Relaxed structures from a DFT study of Ni on Ag's site at the coherent twin boundary on (111) in Ag (Fm-3m)

They can include metastable forms and reference structures, such as a clean host or a free molecule. Learned potentials proposed many of the starting structures, and made any amorphous part.

A guest at one site (Ag167Ni), relaxed in r2SCAN:
168
Lattice="8.7081 -5.0276 0 0 10.0552 0 0 0 33.2044" pbc="T T T"
Ag 4.358 -2.516 0.001
Ag 7.258 -2.514 0.004
Ag 0 0 0.007
Ag 2.902 -0.001 0.004
Ag 5.805 0 -0.001
Ag 1.45 2.514 0.004
Ag 4.35 2.512 0.001
Ag 7.256 2.515 0.004
Ag 0 5.032 0.001
Ag 2.903 5.028 -0.001
Ag 5.806 5.026 0.004
Ag 1.452 7.543 0.004
Ag 5.816 -3.358 2.385
Ag 1.45 -0.837 2.385
Ag 4.357 -0.841 2.37
Ag 7.258 -0.834 2.37
Ag 0 1.675 2.385
Ag 2.892 1.67 2.385
Ag 5.801 1.675 2.37
Ag 1.45 4.194 2.37
Ag 4.351 4.187 2.37
Ag 7.258 4.19 2.385
Ag 0 6.716 2.385
Ag 2.907 6.702 2.37
Ag 2.913 -1.682 4.734
Ag 5.817 -1.681 4.743
Ag 4.344 0.83 4.743
Ag 7.255 0.851 4.743
Ag 2.891 3.347 4.743
Ag 5.795 3.346 4.734
Ag 0 3.363 4.734
Ag 1.453 5.878 4.743
Ag 4.364 5.858 4.743
Ag 7.287 -4.207 4.787
Ag 1.421 0.82 4.787
Ag 0 8.415 4.787
Ag 7.291 -2.56 7.104
Ag 4.357 -2.516 7.104
Ni 0 0 7.104
Ag 2.846 -0.006 7.104
Ag 5.805 0 7.104
Ag 1.417 2.468 7.104
Ag 4.351 2.512 7.104
Ag 7.28 2.566 7.104
Ag 0 5.031 7.104
Ag 2.903 5.028 7.104
Ag 5.862 5.021 7.104
Ag 1.428 7.594 7.104
Ag 7.287 -4.207 9.422
Ag 1.421 0.82 9.422
Ag 0 8.415 9.422
Ag 2.913 -1.682 9.474
Ag 5.817 -1.681 9.466
Ag 4.344 0.83 9.466
Ag 7.255 0.851 9.466
Ag 2.891 3.347 9.466
Ag 5.795 3.346 9.474
Ag 0 3.363 9.474
Ag 1.453 5.878 9.466
Ag 4.364 5.858 9.466
Ag 5.816 -3.358 11.823
Ag 1.45 -0.837 11.824
Ag 4.357 -0.841 11.838
Ag 7.258 -0.834 11.838
Ag 0 1.675 11.824
Ag 2.892 1.67 11.823
Ag 5.801 1.675 11.838
Ag 1.45 4.194 11.838
Ag 4.351 4.187 11.838
Ag 7.258 4.19 11.824
Ag 0 6.716 11.823
Ag 2.907 6.702 11.838
Ag 4.358 -2.516 14.207
Ag 7.258 -2.514 14.204
Ag 0 0 14.201
Ag 2.902 -0.001 14.204
Ag 5.805 0 14.21
Ag 1.45 2.514 14.204
Ag 4.35 2.512 14.207
Ag 7.256 2.515 14.204
Ag 0 5.032 14.207
Ag 2.903 5.028 14.21
Ag 5.806 5.026 14.204
Ag 1.452 7.543 14.204
Ag 7.257 -4.19 16.578
Ag 2.903 -1.676 16.579
Ag 5.807 -1.676 16.581
Ag 1.451 0.838 16.578
Ag 4.353 0.837 16.581
Ag 7.256 0.839 16.581
Ag 0 3.352 16.579
Ag 2.901 3.351 16.581
Ag 5.805 3.352 16.579
Ag 1.452 5.867 16.581
Ag 4.355 5.865 16.581
Ag 0 8.38 16.578
Ag 5.806 -3.352 18.954
Ag 1.451 -0.838 18.953
Ag 4.354 -0.839 18.955
Ag 7.257 -0.838 18.955
Ag 0 1.676 18.953
Ag 2.902 1.676 18.954
Ag 5.805 1.676 18.955
Ag 1.451 4.19 18.955
Ag 4.354 4.189 18.955
Ag 7.257 4.19 18.953
Ag 0 6.704 18.954
Ag 2.903 6.704 18.955
Ag 4.354 -2.514 21.329
Ag 7.257 -2.514 21.328
Ag 0 0 21.327
Ag 2.903 0 21.328
Ag 5.805 0 21.328
Ag 1.451 2.514 21.328
Ag 4.354 2.514 21.329
Ag 7.257 2.514 21.328
Ag 0 5.028 21.329
Ag 2.903 5.028 21.328
Ag 5.805 5.028 21.328
Ag 1.451 7.541 21.328
Ag 7.257 -4.19 23.706
Ag 2.903 -1.676 23.706
Ag 5.806 -1.676 23.706
Ag 1.451 0.838 23.706
Ag 4.354 0.838 23.706
Ag 7.257 0.838 23.706
Ag 0 3.352 23.706
Ag 2.902 3.352 23.706
Ag 5.805 3.352 23.706
Ag 1.451 5.866 23.706
Ag 4.354 5.865 23.706
Ag 0 8.38 23.706
Ag 4.354 -2.514 26.084
Ag 7.257 -2.514 26.085
Ag 0 0 26.086
Ag 2.903 0 26.085
Ag 5.805 0 26.085
Ag 1.451 2.514 26.085
Ag 4.354 2.514 26.084
Ag 7.257 2.514 26.085
Ag 0 5.028 26.084
Ag 2.903 5.028 26.085
Ag 5.805 5.028 26.085
Ag 1.451 7.541 26.085
Ag 5.806 -3.352 28.459
Ag 1.451 -0.838 28.46
Ag 4.354 -0.839 28.458
Ag 7.257 -0.838 28.458
Ag 0 1.676 28.46
Ag 2.902 1.676 28.459
Ag 5.805 1.676 28.458
Ag 1.451 4.19 28.458
Ag 4.354 4.189 28.458
Ag 7.257 4.19 28.46
Ag 0 6.704 28.459
Ag 2.903 6.704 28.458
Ag 7.257 -4.19 30.835
Ag 2.903 -1.676 30.834
Ag 5.807 -1.676 30.832
Ag 1.451 0.838 30.835
Ag 4.353 0.837 30.832
Ag 7.256 0.839 30.832
Ag 0 3.352 30.834
Ag 2.901 3.351 30.832
Ag 5.805 3.352 30.834
Ag 1.452 5.867 30.832
Ag 4.355 5.865 30.832
Ag 0 8.38 30.835

A guest at one site (Ag167Ni), relaxed in r2SCAN:
168
Lattice="8.7081 -5.0276 0 0 10.0552 0 0 0 33.2044" pbc="T T T"
Ag 4.358 -2.515 0
Ag 7.267 -2.52 0.015
Ag 0.001 0.001 0.014
Ag 2.902 0.001 0.014
Ag 5.809 -0.003 0
Ag 1.451 2.513 0.014
Ag 4.344 2.508 0.015
Ag 7.252 2.512 0
Ag 0.001 5.032 0
Ag 2.902 5.032 0
Ag 5.802 5.024 0
Ag 1.451 7.554 0.015
Ag 1.451 -0.802 2.417
Ag 4.364 -0.844 2.364
Ag 7.269 -0.843 2.373
Ag 0.031 1.658 2.417
Ag 2.872 1.658 2.417
Ag 5.795 1.668 2.373
Ag 8.707 1.689 2.373
Ag 1.451 4.201 2.364
Ag 4.342 4.184 2.373
Ag 7.247 4.184 2.364
Ag 2.904 6.716 2.373
Ag 5.816 6.696 2.373
Ag 7.314 -4.19 4.73
Ag 5.806 -1.676 4.729
Ag 2.875 -1.626 4.73
Ni 1.451 0.838 4.724
Ag 4.297 0.837 4.73
Ag 7.257 0.838 4.729
Ag 0.029 3.303 4.73
Ag 2.874 3.303 4.73
Ag 5.805 3.351 4.729
Ag 1.451 5.866 4.729
Ag 4.354 5.866 4.729
Ag 0.028 8.429 4.73
Ag 0.031 0.018 7.048
Ag 2.872 0.018 7.048
Ag 1.451 2.478 7.048
Ag 4.344 -2.508 7.09
Ag 7.248 -2.509 7.098
Ag 5.795 0.006 7.09
Ag 4.363 2.519 7.098
Ag 7.267 2.52 7.09
Ag 0 5.016 7.09
Ag 2.903 5.016 7.09
Ag 5.815 5.033 7.09
Ag 1.451 7.531 7.098
Ag 7.262 -4.194 9.458
Ag 2.903 -1.669 9.458
Ag 5.807 -1.677 9.465
Ag 1.451 0.838 9.456
Ag 4.348 0.834 9.458
Ag 7.257 0.838 9.462
Ag 0.006 3.349 9.458
Ag 2.896 3.349 9.458
Ag 5.804 3.351 9.465
Ag 1.451 5.867 9.465
Ag 4.354 5.866 9.462
Ag -0.001 8.386 9.458
Ag 5.806 -3.353 11.834
Ag 1.451 -0.837 11.834
Ag 4.355 -0.838 11.836
Ag 7.258 -0.838 11.834
Ag 0 1.676 11.834
Ag 2.902 1.676 11.834
Ag 5.805 1.675 11.834
Ag 1.451 4.19 11.836
Ag 4.353 4.19 11.834
Ag 7.256 4.189 11.836
Ag -0.001 6.704 11.834
Ag 2.903 6.704 11.834
Ag 4.354 -2.514 14.21
Ag 7.257 -2.514 14.208
Ag 0 0 14.209
Ag 2.903 0 14.209
Ag 5.806 0 14.21
Ag 1.451 2.514 14.209
Ag 4.354 2.514 14.208
Ag 7.257 2.513 14.21
Ag 0 5.028 14.21
Ag 2.903 5.028 14.21
Ag 5.805 5.028 14.21
Ag 1.451 7.542 14.208
Ag 7.257 -4.19 16.583
Ag 2.902 -1.676 16.583
Ag 5.806 -1.676 16.583
Ag 1.451 0.838 16.583
Ag 4.354 0.838 16.583
Ag 7.257 0.838 16.585
Ag 0 3.351 16.583
Ag 2.903 3.351 16.583
Ag 5.805 3.352 16.583
Ag 1.451 5.866 16.583
Ag 4.354 5.866 16.585
Ag 0 8.379 16.583
Ag 5.806 -3.351 18.958
Ag 1.451 -0.838 18.957
Ag 4.354 -0.838 18.958
Ag 7.257 -0.838 18.958
Ag 0 1.676 18.957
Ag 2.903 1.676 18.957
Ag 5.805 1.676 18.958
Ag 1.451 4.19 18.958
Ag 4.354 4.189 18.958
Ag 7.256 4.19 18.958
Ag 0 6.703 18.958
Ag 2.902 6.703 18.958
Ag 4.354 -2.514 21.332
Ag 7.257 -2.514 21.332
Ag 0 0 21.332
Ag 2.902 0 21.332
Ag 5.805 0 21.332
Ag 1.451 2.514 21.332
Ag 4.354 2.514 21.332
Ag 7.257 2.514 21.332
Ag 0 5.027 21.332
Ag 2.903 5.027 21.332
Ag 5.805 5.028 21.332
Ag 1.451 7.542 21.332
Ag 7.257 -4.19 23.71
Ag 2.903 -1.676 23.71
Ag 5.806 -1.676 23.709
Ag 1.451 0.838 23.711
Ag 4.354 0.838 23.71
Ag 7.257 0.838 23.71
Ag 0 3.352 23.71
Ag 2.903 3.352 23.71
Ag 5.805 3.352 23.709
Ag 1.451 5.866 23.709
Ag 4.354 5.866 23.71
Ag 0 8.379 23.71
Ag 4.355 -2.513 26.088
Ag 7.257 -2.514 26.088
Ag 0 0 26.089
Ag 2.903 0 26.089
Ag 5.805 -0.001 26.088
Ag 1.451 2.514 26.089
Ag 4.353 2.513 26.088
Ag 7.256 2.514 26.088
Ag 0.001 5.028 26.088
Ag 2.902 5.028 26.088
Ag 5.805 5.027 26.088
Ag 1.451 7.542 26.088
Ag 5.806 -3.353 28.461
Ag 1.451 -0.837 28.464
Ag 4.354 -0.838 28.464
Ag 7.258 -0.838 28.461
Ag 0 1.676 28.464
Ag 2.902 1.676 28.464
Ag 5.805 1.675 28.461
Ag 1.451 4.19 28.464
Ag 4.353 4.189 28.461
Ag 7.256 4.189 28.464
Ag 0 6.705 28.461
Ag 2.903 6.705 28.461
Ag 7.257 -4.191 30.839
Ag 2.903 -1.675 30.839
Ag 5.809 -1.678 30.835
Ag 1.451 0.838 30.842
Ag 4.353 0.837 30.839
Ag 7.257 0.838 30.833
Ag 5.802 3.35 30.835
Ag 0.001 3.352 30.839
Ag 2.901 3.352 30.839
Ag 1.451 5.87 30.835
Ag 4.354 5.866 30.833
Ag -0.001 8.381 30.839

A guest at one site (Ag167Ni), relaxed in r2SCAN:
168
Lattice="8.7081 -5.0276 0 0 10.0552 0 0 0 33.2044" pbc="T T T"
Ag 4.355 -2.501 0.002
Ag 7.267 -2.521 0.002
Ag 2.903 0.035 0.045
Ag 1.482 2.496 0.045
Ag 4.323 2.496 0.045
Ag 7.247 2.506 0.002
Ag 0.011 5.022 0.002
Ag 5.794 5.022 0.002
Ag 1.45 7.554 0.002
Ag 5.805 -3.352 2.359
Ag 1.479 -0.789 2.359
Ag 4.326 -0.789 2.359
Ag 7.257 -0.838 2.359
Ag 0.056 1.676 2.359
Ni 2.903 1.676 2.359
Ag 5.749 1.676 2.359
Ag 1.48 4.141 2.359
Ag 4.326 4.141 2.359
Ag 7.257 4.19 2.359
Ag 0 6.703 2.359
Ag 2.903 6.704 2.359
Ag 7.267 -4.182 4.715
Ag 5.794 -1.671 4.715
Ag 8.699 -1.671 4.724
Ag 7.247 0.845 4.715
Ag 1.482 0.856 4.673
Ag 4.323 0.856 4.673
Ag 2.903 3.316 4.673
Ag 5.815 3.357 4.724
Ag 1.45 5.853 4.715
Ag 4.355 5.853 4.715
Ag 0.011 8.385 4.715
Ag 2.903 8.369 4.724
Ag 7.254 -2.511 7.092
Ag 0.01 0.006 7.078
Ag 2.903 0.001 7.079
Ag 5.796 0.006 7.078
Ag 8.704 0.001 7.092
Ag 1.452 2.513 7.079
Ag 4.353 2.513 7.079
Ag 7.259 2.517 7.092
Ag 2.903 5.016 7.078
Ag 5.809 5.028 7.092
Ag 1.452 7.538 7.092
Ag 4.353 7.538 7.092
Ag 7.257 -4.191 9.465
Ag 2.903 -1.674 9.466
Ag 5.806 -1.675 9.465
Ag 1.452 0.838 9.462
Ag 4.353 0.838 9.462
Ag 7.256 0.837 9.465
Ag 0.001 3.351 9.466
Ag 2.903 3.351 9.462
Ag 5.804 3.351 9.466
Ag 1.453 5.865 9.465
Ag 4.353 5.865 9.465
Ag 0 8.38 9.465
Ag 5.805 -3.352 11.84
Ag 1.451 -0.838 11.838
Ag 4.354 -0.838 11.838
Ag 7.257 -0.838 11.839
Ag 0 1.676 11.838
Ag 2.903 1.676 11.838
Ag 5.805 1.676 11.838
Ag 1.452 4.19 11.838
Ag 4.354 4.19 11.838
Ag 7.256 4.189 11.839
Ag 0 6.703 11.84
Ag 2.903 6.704 11.839
Ag 4.354 -2.513 14.213
Ag 7.257 -2.514 14.213
Ag 0 0 14.213
Ag 2.903 0 14.213
Ag 5.805 0 14.213
Ag 1.451 2.514 14.213
Ag 4.354 2.514 14.213
Ag 7.256 2.514 14.213
Ag 0 5.027 14.213
Ag 2.903 5.028 14.213
Ag 5.805 5.027 14.213
Ag 1.452 7.542 14.213
Ag 7.257 -4.19 16.587
Ag 2.903 -1.676 16.587
Ag 5.806 -1.676 16.587
Ag 1.452 0.838 16.586
Ag 4.354 0.838 16.586
Ag 7.257 0.838 16.587
Ag 0 3.352 16.587
Ag 2.903 3.351 16.586
Ag 5.806 3.352 16.587
Ag 1.452 5.866 16.587
Ag 4.354 5.866 16.587
Ag 0 8.38 16.587
Ag 5.805 -3.352 18.961
Ag 1.451 -0.838 18.961
Ag 4.354 -0.838 18.961
Ag 7.257 -0.838 18.961
Ag 0 1.676 18.961
Ag 2.903 1.676 18.961
Ag 5.805 1.676 18.961
Ag 1.452 4.189 18.961
Ag 4.354 4.189 18.961
Ag 7.257 4.19 18.961
Ag 0 6.703 18.961
Ag 2.903 6.703 18.961
Ag 4.354 -2.514 21.335
Ag 7.257 -2.514 21.335
Ag 0 0 21.335
Ag 2.903 0 21.335
Ag 5.806 0 21.335
Ag 1.452 2.514 21.335
Ag 4.354 2.514 21.335
Ag 7.256 2.514 21.335
Ag 0 5.027 21.335
Ag 2.903 5.028 21.335
Ag 5.805 5.027 21.335
Ag 1.452 7.542 21.335
Ag 7.257 -4.19 23.713
Ag 2.903 -1.675 23.714
Ag 5.806 -1.675 23.713
Ag 1.451 0.838 23.714
Ag 4.354 0.838 23.714
Ag 7.257 0.837 23.713
Ag 0.001 3.351 23.714
Ag 2.903 3.352 23.714
Ag 5.805 3.351 23.714
Ag 1.452 5.866 23.713
Ag 4.353 5.866 23.713
Ag -0.001 8.38 23.713
Ag 4.354 -2.513 26.091
Ag 7.258 -2.515 26.091
Ag 0 0 26.093
Ag 2.903 0.001 26.094
Ag 5.806 0 26.093
Ag 1.452 2.514 26.094
Ag 4.354 2.514 26.094
Ag 7.256 2.513 26.091
Ag 0.001 5.027 26.091
Ag 2.903 5.028 26.093
Ag 5.804 5.027 26.091
Ag 1.451 7.543 26.091
Ag 5.805 -3.352 28.462
Ag 1.451 -0.837 28.468
Ag 4.355 -0.837 28.468
Ag 7.26 -0.84 28.465
Ag 0.001 1.675 28.468
Ag 2.903 1.676 28.47
Ag 5.805 1.675 28.468
Ag 1.453 4.19 28.468
Ag 4.353 4.19 28.468
Ag 7.253 4.188 28.465
Ag 0 6.703 28.462
Ag 2.903 6.708 28.465
Ag 2.903 -1.664 30.848
Ag 5.81 -1.677 30.834
Ag 1.453 0.839 30.848
Ag 4.353 0.839 30.848
Ag 7.26 0.835 30.834
Ag 0.01 3.346 30.848
Ag 5.795 3.346 30.848
Ag 2.903 3.35 30.848
Ag 8.704 3.35 30.834
Ag 1.452 5.87 30.834
Ag 4.353 5.87 30.834
Ag 7.254 5.863 30.834
Ag 5.815 -0.005 33.198
Ag 2.903 5.039 33.198
Ag 8.699 5.022 33.198

A guest at one site (Ag167Ni), relaxed in r2SCAN:
168
Lattice="8.7081 -5.0276 0 0 10.0552 0 0 0 33.2044" pbc="T T T"
Ag 7.255 -0.85 2.345
Ag 1.421 -0.82 2.302
Ag 4.344 -0.831 2.345
Ag 0 1.64 2.302
Ag 5.817 1.681 2.345
Ag 1.453 4.177 2.345
Ag 4.364 4.197 2.345
Ag 7.287 4.207 2.302
Ag 2.891 6.709 2.345
Ag 5.796 -3.346 2.354
Ag 2.912 1.681 2.354
Ag 0 6.692 2.354
Ag 7.258 -4.19 4.704
Ag 2.892 -1.67 4.703
Ag 5.801 -1.675 4.718
Ag 1.45 0.837 4.704
Ag 4.357 0.841 4.718
Ag 7.258 0.834 4.718
Ag 0 3.34 4.703
Ag 2.907 3.353 4.718
Ag 5.816 3.358 4.703
Ag 1.45 5.861 4.718
Ag 4.351 5.868 4.718
Ag 0 8.381 4.704
Ag 4.351 -2.512 7.091
Ag 7.256 -2.515 7.088
Ag 0 0 7.086
Ag 2.902 0.001 7.088
Ag 5.805 0 7.094
Ag 1.452 2.513 7.088
Ag 4.357 2.516 7.091
Ag 7.258 2.514 7.088
Ag 0 5.024 7.091
Ag 2.903 5.028 7.094
Ag 5.806 5.028 7.088
Ag 1.45 7.542 7.088
Ag 7.257 -4.19 9.467
Ag 2.902 -1.675 9.468
Ag 5.806 -1.676 9.469
Ag 1.451 0.838 9.467
Ag 4.353 0.838 9.469
Ag 7.257 0.839 9.469
Ag 0 3.351 9.468
Ag 2.902 3.351 9.469
Ag 5.806 3.352 9.468
Ag 1.451 5.866 9.469
Ag 4.355 5.865 9.469
Ag 0 8.38 9.467
Ag 5.806 -3.352 11.843
Ag 1.451 -0.838 11.842
Ag 4.354 -0.838 11.843
Ag 7.257 -0.838 11.843
Ag 0 1.676 11.842
Ag 2.902 1.676 11.843
Ag 5.805 1.676 11.843
Ag 1.451 4.19 11.843
Ag 4.354 4.189 11.843
Ag 7.257 4.19 11.842
Ag 0 6.704 11.843
Ag 2.903 6.704 11.843
Ag 4.354 -2.514 14.217
Ag 7.257 -2.514 14.216
Ag 0 0 14.216
Ag 2.903 0 14.216
Ag 5.805 0 14.216
Ag 1.451 2.514 14.216
Ag 4.354 2.514 14.217
Ag 7.257 2.514 14.216
Ag 0 5.028 14.217
Ag 2.903 5.028 14.216
Ag 5.805 5.028 14.216
Ag 1.451 7.541 14.216
Ag 7.257 -4.19 16.59
Ag 2.902 -1.676 16.591
Ag 5.806 -1.676 16.59
Ag 1.451 0.838 16.59
Ag 4.354 0.838 16.59
Ag 7.257 0.838 16.59
Ag 0 3.351 16.591
Ag 2.903 3.352 16.59
Ag 5.806 3.352 16.591
Ag 1.451 5.866 16.59
Ag 4.354 5.865 16.59
Ag 0 8.38 16.59
Ag 5.805 -3.352 18.964
Ag 1.451 -0.838 18.965
Ag 4.354 -0.838 18.965
Ag 7.257 -0.838 18.965
Ag 0 1.676 18.965
Ag 2.903 1.676 18.964
Ag 5.805 1.676 18.965
Ag 1.451 4.19 18.965
Ag 4.354 4.189 18.965
Ag 7.257 4.19 18.965
Ag 0 6.703 18.964
Ag 2.903 6.704 18.965
Ag 4.354 -2.514 21.339
Ag 7.257 -2.514 21.339
Ag 0 0 21.34
Ag 2.902 0 21.339
Ag 5.805 0 21.337
Ag 1.451 2.513 21.339
Ag 4.354 2.514 21.339
Ag 7.257 2.514 21.339
Ag 0 5.028 21.339
Ag 2.903 5.028 21.337
Ag 5.806 5.028 21.339
Ag 1.451 7.542 21.339
Ag 7.257 -4.19 23.719
Ag 2.903 -1.676 23.718
Ag 5.806 -1.676 23.716
Ag 1.451 0.838 23.719
Ag 4.353 0.837 23.716
Ag 7.256 0.839 23.716
Ag 0 3.352 23.718
Ag 2.902 3.352 23.716
Ag 5.805 3.352 23.718
Ag 1.452 5.867 23.716
Ag 4.355 5.865 23.716
Ag 0 8.38 23.719
Ag 4.358 -2.516 26.094
Ag 7.258 -2.514 26.097
Ag 0 0 26.1
Ag 2.902 -0.001 26.097
Ag 5.805 0 26.092
Ag 1.45 2.514 26.097
Ag 4.35 2.512 26.094
Ag 7.256 2.515 26.097
Ag 0 5.032 26.094
Ag 2.903 5.028 26.092
Ag 5.806 5.027 26.097
Ag 1.452 7.543 26.097
Ag 5.816 -3.358 28.478
Ag 1.45 -0.837 28.477
Ag 4.357 -0.841 28.463
Ag 7.258 -0.834 28.463
Ag 0 1.675 28.477
Ag 2.892 1.67 28.478
Ag 5.801 1.675 28.463
Ag 1.45 4.194 28.463
Ag 4.351 4.187 28.463
Ag 7.258 4.19 28.477
Ag 0 6.716 28.478
Ag 2.907 6.702 28.463
Ag 2.912 -1.681 30.827
Ag 5.817 -1.681 30.836
Ag 4.344 0.831 30.836
Ag 7.255 0.85 30.836
Ag 2.891 3.347 30.836
Ag 5.796 3.346 30.827
Ag 0 3.363 30.827
Ag 1.453 5.878 30.836
Ag 4.364 5.858 30.836
Ag 7.287 -4.207 30.879
Ag 1.421 0.82 30.879
Ag 0 8.415 30.879
Ag 7.285 -2.562 33.193
Ag 4.354 -2.514 33.193
Ni 0 0 33.192
Ag 2.847 0 33.193
Ag 5.805 0 33.193
Ag 1.423 2.465 33.193
Ag 4.354 2.514 33.193
Ag 7.285 2.562 33.193
Ag 0 5.028 33.193
Ag 2.903 5.028 33.193
Ag 5.861 5.028 33.193
Ag 1.423 7.59 33.193
